Relaxed crystal structures

Zn4Ta2O9 (P-3c1), relaxed in HSE06:
{"group": "P-3c1", "cell": {"a": 5.184, "c": 14.171}, "sites": [["Zn", "4d", "1/3", "2/3", 0.0164], ["Zn", "4d", "1/3", "2/3", 0.3013], ["Ta", "4c", 0, 0, 0.1412], ["O", "6f", 0.2844, 0, 0.25], ["O", "12g", 0.0225, 0.3399, 0.9154]]}
